Relaxed crystal structures

MgZnBe2Se4 (Pc), relaxed in r2SCAN+rVV10:
{"group": "Pn", "cell": {"a": 7.765, "b": 6.637, "c": 6.325, "beta": 90.07}, "sites": [["Zn", "2a", 0.624, 0.8381, 0], ["Mg", "2a", 0.8776, 0.3381, -0.0021], ["Be", "2a", 0.1269, 0.8294, 0.9995], ["Be", "2a", 0.3756, 0.3222, 0.9993], ["Se", "2a", 0.1048, 0.8224, 0.3536], ["Se", "2a", 0.3902, 0.3045, 0.3538], ["Se", "2a", 0.6474, 0.8517, 0.3861], ["Se", "2a", 0.8615, 0.3505, 0.4018]]}

ZnBe3Se3S (Pmn21), relaxed in r2SCAN+rVV10:
{"group": "Pmn2_1", "cell": {"a": 7.323, "b": 6.361, "c": 6.036}, "sites": [["Be", "4b", 0.2417, 0.331, 0.995], ["Be", "2a", 0, 0.1789, 0.5147], ["Zn", "2a", 0, 0.8491, 0.9984], ["Se", "2a", 0, 0.8442, 0.3994], ["S", "2a", 0, 0.1927, 0.8662], ["Se", "4b", 0.2367, 0.3419, 0.3661]]}

Zn2Be2SeS3 (P21), relaxed in r2SCAN+rVV10:
{"group": "P2_1", "cell": {"a": 7.333, "b": 6.027, "c": 6.279, "beta": 89.77}, "sites": [["Zn", "2a", 0.6159, 0.0005, 0.0922], ["Zn", "2a", 0.8747, 0, 0.5742], ["Be", "2a", 0.1367, 0.982, 0.0837], ["Be", "2a", 0.3761, -0.0034, 0.5796], ["Se", "2a", 0.1121, 0.3492, 0.0691], ["S", "2a", 0.3926, 0.3512, 0.5671], ["S", "2a", 0.6369, 0.3849, 0.0995], ["S", "2a", 0.8556, 0.3853, 0.5934]]}
